Relaxed structures from a DFT study of CH2C(C)CCHCHC(C)CCHO adsorbed on Ru(0001)

They can include metastable forms and reference structures, such as a clean host or a free molecule. Learned potentials proposed many of the starting structures, and made any amorphous part.

A slab (C10H5ORu100), relaxed in rev-vdW-DF2 with the first 50 atoms held:
116
Lattice="13.5531 0 0 -6.7765 11.7373 0 0 0 25" pbc="T T F"
Ru 0 1.565 6
Ru 2.711 1.565 6
Ru 5.421 1.565 6
Ru 8.132 1.565 6
Ru 10.842 1.565 6
Ru -1.355 3.912 6
Ru 1.355 3.912 6
Ru 4.066 3.912 6
Ru 6.777 3.912 6
Ru 9.487 3.912 6
Ru -2.711 6.26 6
Ru 0 6.26 6
Ru 2.711 6.26 6
Ru 5.421 6.26 6
Ru 8.132 6.26 6
Ru -4.066 8.607 6
Ru -1.355 8.607 6
Ru 1.355 8.607 6
Ru 4.066 8.607 6
Ru 6.776 8.607 6
Ru -5.421 10.955 6
Ru -2.711 10.955 6
Ru 0 10.955 6
Ru 2.711 10.955 6
Ru 5.421 10.955 6
Ru 1.355 0.782 8.138
Ru 4.066 0.782 8.138
Ru 6.777 0.782 8.138
Ru 9.487 0.782 8.138
Ru 12.198 0.782 8.138
Ru 0 3.13 8.138
Ru 2.711 3.13 8.138
Ru 5.421 3.13 8.138
Ru 8.132 3.13 8.138
Ru 10.843 3.13 8.138
Ru -1.355 5.477 8.138
Ru 1.355 5.477 8.138
Ru 4.066 5.477 8.138
Ru 6.777 5.477 8.138
Ru 9.487 5.477 8.138
Ru -2.711 7.825 8.138
Ru 0 7.825 8.138
Ru 2.711 7.825 8.138
Ru 5.421 7.825 8.138
Ru 8.132 7.825 8.138
Ru -4.066 10.172 8.138
Ru -1.355 10.172 8.138
Ru 1.355 10.172 8.138
Ru 4.066 10.172 8.138
Ru 6.777 10.172 8.138
Ru -2.716 6.253 10.229
Ru -2.698 10.959 10.24
Ru -0.01 1.565 10.267
Ru 2.717 1.556 10.268
Ru 5.418 1.56 10.279
Ru 8.138 1.565 10.275
Ru 10.839 1.574 10.278
Ru -1.352 3.912 10.297
Ru 1.358 3.914 10.267
Ru 4.072 3.911 10.273
Ru 6.778 3.912 10.272
Ru 9.496 3.898 10.29
Ru 0.003 6.257 10.278
Ru 2.712 6.255 10.275
Ru 5.408 6.257 10.267
Ru 8.125 6.271 10.272
Ru -4.076 8.622 10.285
Ru -1.363 8.618 10.267
Ru 1.354 8.614 10.276
Ru 4.063 8.606 10.272
Ru 6.763 8.613 10.262
Ru -5.417 10.958 10.287
Ru -0.005 10.953 10.273
Ru 2.717 10.958 10.28
Ru 5.414 10.954 10.284
Ru 1.323 0.785 12.317
Ru 6.813 0.783 12.337
Ru 9.48 0.791 12.345
Ru 12.191 0.76 12.33
Ru 2.748 3.118 12.327
Ru 5.429 3.121 12.342
Ru 8.124 3.124 12.348
Ru 1.405 5.479 12.338
Ru 4.061 5.473 12.341
Ru 6.749 5.476 12.343
Ru 0.081 7.819 12.346
Ru 2.707 7.814 12.335
Ru 5.414 7.816 12.335
Ru 8.047 7.818 12.326
Ru 1.376 10.18 12.345
Ru 4.06 10.167 12.343
Ru 6.741 10.181 12.336
Ru 4.062 0.871 12.428
Ru 0.047 3.082 12.371
Ru 9.329 5.411 12.359
Ru -1.284 5.452 12.407
Ru -2.737 7.911 12.414
Ru 10.863 3.16 12.463
Ru -4.172 10.131 12.482
Ru -1.227 10.082 12.475
C -2.913 6.297 13.487
C -2.58 11.07 13.619
C -1.761 4.375 14.215
C -2.156 8.783 14.165
C -3.067 9.957 14.383
O 0.021 2.859 14.477
C -2.054 5.763 14.493
C -4.442 9.883 14.734
C -0.909 3.559 14.993
H -4.841 8.933 15.101
H -4.948 10.787 15.078
C -1.512 8.075 15.251
C -1.392 6.707 15.383
H -1.047 3.478 16.087
H -1.105 8.691 16.063
H -0.818 6.311 16.225

A slab (C10H5ORu100), relaxed in rev-vdW-DF2 with the first 50 atoms held:
116
Lattice="13.5531 0 0 -6.7765 11.7373 0 0 0 25" pbc="T T F"
Ru 0 1.565 6
Ru 2.711 1.565 6
Ru 5.421 1.565 6
Ru 8.132 1.565 6
Ru 10.842 1.565 6
Ru -1.355 3.912 6
Ru 1.355 3.912 6
Ru 4.066 3.912 6
Ru 6.777 3.912 6
Ru 9.487 3.912 6
Ru -2.711 6.26 6
Ru 0 6.26 6
Ru 2.711 6.26 6
Ru 5.421 6.26 6
Ru 8.132 6.26 6
Ru -4.066 8.607 6
Ru -1.355 8.607 6
Ru 1.355 8.607 6
Ru 4.066 8.607 6
Ru 6.776 8.607 6
Ru -5.421 10.955 6
Ru -2.711 10.955 6
Ru 0 10.955 6
Ru 2.711 10.955 6
Ru 5.421 10.955 6
Ru 1.355 0.782 8.138
Ru 4.066 0.782 8.138
Ru 6.777 0.782 8.138
Ru 9.487 0.782 8.138
Ru 12.198 0.782 8.138
Ru 0 3.13 8.138
Ru 2.711 3.13 8.138
Ru 5.421 3.13 8.138
Ru 8.132 3.13 8.138
Ru 10.843 3.13 8.138
Ru -1.355 5.477 8.138
Ru 1.355 5.477 8.138
Ru 4.066 5.477 8.138
Ru 6.777 5.477 8.138
Ru 9.487 5.477 8.138
Ru -2.711 7.825 8.138
Ru 0 7.825 8.138
Ru 2.711 7.825 8.138
Ru 5.421 7.825 8.138
Ru 8.132 7.825 8.138
Ru -4.066 10.172 8.138
Ru -1.355 10.172 8.138
Ru 1.355 10.172 8.138
Ru 4.066 10.172 8.138
Ru 6.777 10.172 8.138
Ru -1.358 3.87 10.249
Ru 0.009 6.278 10.245
Ru 1.369 8.602 10.247
Ru 0.004 1.558 10.269
Ru 2.707 1.56 10.279
Ru 5.423 1.569 10.275
Ru 8.129 1.561 10.271
Ru 10.838 1.556 10.279
Ru 1.347 3.937 10.297
Ru 4.074 3.915 10.251
Ru 6.771 3.898 10.271
Ru 9.48 3.908 10.274
Ru -2.735 6.275 10.265
Ru 2.722 6.258 10.252
Ru 5.428 6.253 10.263
Ru 8.13 6.263 10.286
Ru -4.075 8.605 10.253
Ru -1.356 8.601 10.296
Ru 4.075 8.607 10.263
Ru 6.78 8.604 10.28
Ru -5.422 10.948 10.284
Ru -2.722 10.943 10.272
Ru 0.003 10.952 10.274
Ru 2.706 10.953 10.27
Ru 5.417 10.955 10.287
Ru 1.356 0.723 12.333
Ru 4.066 0.724 12.333
Ru 6.775 0.779 12.342
Ru 9.476 0.768 12.343
Ru 12.188 0.767 12.341
Ru 8.109 3.117 12.343
Ru 10.794 3.072 12.336
Ru -1.466 5.391 12.322
Ru 6.795 5.488 12.334
Ru 5.447 7.814 12.329
Ru 8.132 7.812 12.342
Ru -4.056 10.15 12.342
Ru -1.361 10.211 12.338
Ru 1.319 10.174 12.328
Ru 4.077 10.188 12.325
Ru 6.773 10.162 12.339
Ru -0.016 3.109 12.418
Ru 2.632 3.057 12.422
Ru 5.483 3.066 12.431
Ru 4.064 5.531 12.428
Ru 9.424 5.454 12.35
Ru -0.022 7.901 12.416
Ru 2.71 7.858 12.37
Ru 1.322 5.506 12.51
Ru -2.671 7.825 12.47
C 4.139 3.79 13.65
C -1.209 6.998 13.706
C 0.122 4.888 14.057
C 2.683 5.533 14.08
C -1.112 5.672 14.334
C 2.926 4.106 14.37
C -2.367 4.944 14.412
O 2.823 7.846 14.469
C 1.862 3.149 14.564
C 0.456 3.597 14.583
H 10.29 5.511 14.705
H 11.201 3.909 14.776
C 3.001 6.646 14.882
H 2.097 2.184 15.019
H -0.207 3.105 15.307
H 3.415 6.522 15.899

A slab (C10H5ORu100), relaxed in rev-vdW-DF2 with the first 50 atoms held:
116
Lattice="13.5531 0 0 -6.7765 11.7373 0 0 0 25" pbc="T T F"
Ru 0 1.565 6
Ru 2.711 1.565 6
Ru 5.421 1.565 6
Ru 8.132 1.565 6
Ru 10.842 1.565 6
Ru -1.355 3.912 6
Ru 1.355 3.912 6
Ru 4.066 3.912 6
Ru 6.777 3.912 6
Ru 9.487 3.912 6
Ru -2.711 6.26 6
Ru 0 6.26 6
Ru 2.711 6.26 6
Ru 5.421 6.26 6
Ru 8.132 6.26 6
Ru -4.066 8.607 6
Ru -1.355 8.607 6
Ru 1.355 8.607 6
Ru 4.066 8.607 6
Ru 6.776 8.607 6
Ru -5.421 10.955 6
Ru -2.711 10.955 6
Ru 0 10.955 6
Ru 2.711 10.955 6
Ru 5.421 10.955 6
Ru 1.355 0.782 8.138
Ru 4.066 0.782 8.138
Ru 6.777 0.782 8.138
Ru 9.487 0.782 8.138
Ru 12.198 0.782 8.138
Ru 0 3.13 8.138
Ru 2.711 3.13 8.138
Ru 5.421 3.13 8.138
Ru 8.132 3.13 8.138
Ru 10.843 3.13 8.138
Ru -1.355 5.477 8.138
Ru 1.355 5.477 8.138
Ru 4.066 5.477 8.138
Ru 6.777 5.477 8.138
Ru 9.487 5.477 8.138
Ru -2.711 7.825 8.138
Ru 0 7.825 8.138
Ru 2.711 7.825 8.138
Ru 5.421 7.825 8.138
Ru 8.132 7.825 8.138
Ru -4.066 10.172 8.138
Ru -1.355 10.172 8.138
Ru 1.355 10.172 8.138
Ru 4.066 10.172 8.138
Ru 6.777 10.172 8.138
Ru -0.006 1.574 10.246
Ru 2.711 1.56 10.278
Ru 5.425 1.557 10.267
Ru 8.139 1.559 10.273
Ru 10.85 1.554 10.282
Ru -1.357 3.913 10.267
Ru 1.357 3.912 10.275
Ru 4.066 3.91 10.264
Ru 6.779 3.915 10.28
Ru 9.484 3.896 10.268
Ru -2.712 6.261 10.288
Ru 0.003 6.262 10.283
Ru 2.71 6.259 10.268
Ru 5.417 6.257 10.275
Ru 8.116 6.265 10.25
Ru -4.067 8.574 10.299
Ru -1.346 8.614 10.267
Ru 1.356 8.603 10.271
Ru 4.058 8.609 10.278
Ru 6.776 8.598 10.281
Ru -0.001 10.946 10.271
Ru -5.439 10.96 10.254
Ru -2.687 10.957 10.25
Ru 2.712 10.952 10.273
Ru 5.418 10.956 10.279
Ru 6.813 0.793 12.332
Ru 9.496 0.774 12.337
Ru 12.218 0.774 12.339
Ru -0.02 3.139 12.325
Ru 5.451 3.132 12.333
Ru 8.122 3.063 12.332
Ru 10.863 3.079 12.329
Ru -1.291 5.476 12.334
Ru 1.352 5.498 12.333
Ru 4.081 5.493 12.335
Ru 0 7.823 12.348
Ru 2.711 7.815 12.342
Ru 5.365 7.845 12.338
Ru 1.353 10.165 12.341
Ru 4.066 10.166 12.342
Ru 6.728 10.181 12.334
Ru 1.355 0.812 12.378
Ru 4.076 0.856 12.44
Ru 2.705 3.163 12.393
Ru 6.697 5.409 12.414
Ru 9.606 5.374 12.424
Ru -2.682 7.79 12.436
Ru -1.261 10.107 12.419
Ru -4.151 10.186 12.352
Ru 8.116 7.882 12.505
C 8.036 6.137 13.617
C -2.587 10.886 13.608
C 2.576 0.734 14.082
C -3.864 7.672 14.133
C -3.812 11.05 14.344
C 9.262 6.259 14.37
O 2.767 3.056 14.485
C 10.08 5.139 14.644
C -4.809 10.051 14.564
C -4.791 8.604 14.664
C 2.895 1.844 14.888
H -5.769 10.488 14.877
H 9.616 4.21 14.979
H -2.447 5.315 14.98
H 7.996 8.205 15.343
H 3.252 1.709 15.926

A slab (C10H5ORu100), relaxed in rev-vdW-DF2 with the first 50 atoms held:
116
Lattice="13.5531 0 0 -6.7765 11.7373 0 0 0 25" pbc="T T F"
Ru 0 1.565 6
Ru 2.711 1.565 6
Ru 5.421 1.565 6
Ru 8.132 1.565 6
Ru 10.842 1.565 6
Ru -1.355 3.912 6
Ru 1.355 3.912 6
Ru 4.066 3.912 6
Ru 6.777 3.912 6
Ru 9.487 3.912 6
Ru -2.711 6.26 6
Ru 0 6.26 6
Ru 2.711 6.26 6
Ru 5.421 6.26 6
Ru 8.132 6.26 6
Ru -4.066 8.607 6
Ru -1.355 8.607 6
Ru 1.355 8.607 6
Ru 4.066 8.607 6
Ru 6.776 8.607 6
Ru -5.421 10.955 6
Ru -2.711 10.955 6
Ru 0 10.955 6
Ru 2.711 10.955 6
Ru 5.421 10.955 6
Ru 1.355 0.782 8.138
Ru 4.066 0.782 8.138
Ru 6.777 0.782 8.138
Ru 9.487 0.782 8.138
Ru 12.198 0.782 8.138
Ru 0 3.13 8.138
Ru 2.711 3.13 8.138
Ru 5.421 3.13 8.138
Ru 8.132 3.13 8.138
Ru 10.843 3.13 8.138
Ru -1.355 5.477 8.138
Ru 1.355 5.477 8.138
Ru 4.066 5.477 8.138
Ru 6.777 5.477 8.138
Ru 9.487 5.477 8.138
Ru -2.711 7.825 8.138
Ru 0 7.825 8.138
Ru 2.711 7.825 8.138
Ru 5.421 7.825 8.138
Ru 8.132 7.825 8.138
Ru -4.066 10.172 8.138
Ru -1.355 10.172 8.138
Ru 1.355 10.172 8.138
Ru 4.066 10.172 8.138
Ru 6.777 10.172 8.138
Ru 0.024 1.59 10.242
Ru -4.068 8.577 10.233
Ru -5.451 10.986 10.249
Ru -2.671 10.984 10.222
Ru 2.701 1.565 10.284
Ru 5.423 1.57 10.285
Ru 8.127 1.568 10.264
Ru 10.814 1.573 10.264
Ru -1.342 3.919 10.288
Ru 1.37 3.911 10.264
Ru 4.075 3.913 10.28
Ru 6.78 3.915 10.289
Ru 9.487 3.909 10.29
Ru -2.716 6.273 10.284
Ru -0.003 6.261 10.273
Ru 2.71 6.262 10.273
Ru 5.425 6.255 10.286
Ru 8.141 6.257 10.277
Ru -1.371 8.594 10.293
Ru 1.35 8.604 10.277
Ru 4.062 8.598 10.273
Ru 6.783 8.593 10.292
Ru 5.42 10.92 10.25
Ru 0.008 10.954 10.275
Ru 2.71 10.952 10.285
Ru -4.043 10.235 12.222
Ru 12.154 0.744 12.28
Ru 6.752 0.768 12.334
Ru 2.758 3.147 12.347
Ru 5.409 3.127 12.338
Ru 1.355 5.473 12.339
Ru 4.055 5.475 12.338
Ru 6.802 5.481 12.348
Ru -0.02 7.823 12.346
Ru 2.702 7.825 12.341
Ru 5.417 7.794 12.347
Ru 1.339 10.147 12.333
Ru 4.023 10.113 12.334
Ru 9.435 0.736 12.43
Ru 4.085 0.817 12.36
Ru 8.148 3.144 12.394
Ru 0.026 3.236 12.404
Ru 10.892 3.195 12.417
Ru 9.509 5.433 12.351
Ru -1.366 5.502 12.354
Ru 8.062 7.795 12.435
Ru 6.709 10.134 12.414
Ru -1.318 10.189 12.356
Ru -2.713 7.823 12.473
Ru 1.379 0.762 12.574
C -0.049 1.696 13.626
C -4.192 8.71 13.646
C 11.066 1.847 14.023
C -5.484 10.93 14.048
O 8.639 1.904 14.165
C 12.354 1.139 14.323
C -4.255 10.078 14.251
C -2.982 10.781 14.271
C 9.812 1.369 14.53
H -2.098 10.189 14.575
C 6.799 10.599 14.614
C 5.628 11.449 14.585
H 3.796 0.072 14.665
H 4.716 10.981 14.975
H 6.713 9.696 15.229
H 9.74 0.661 15.369
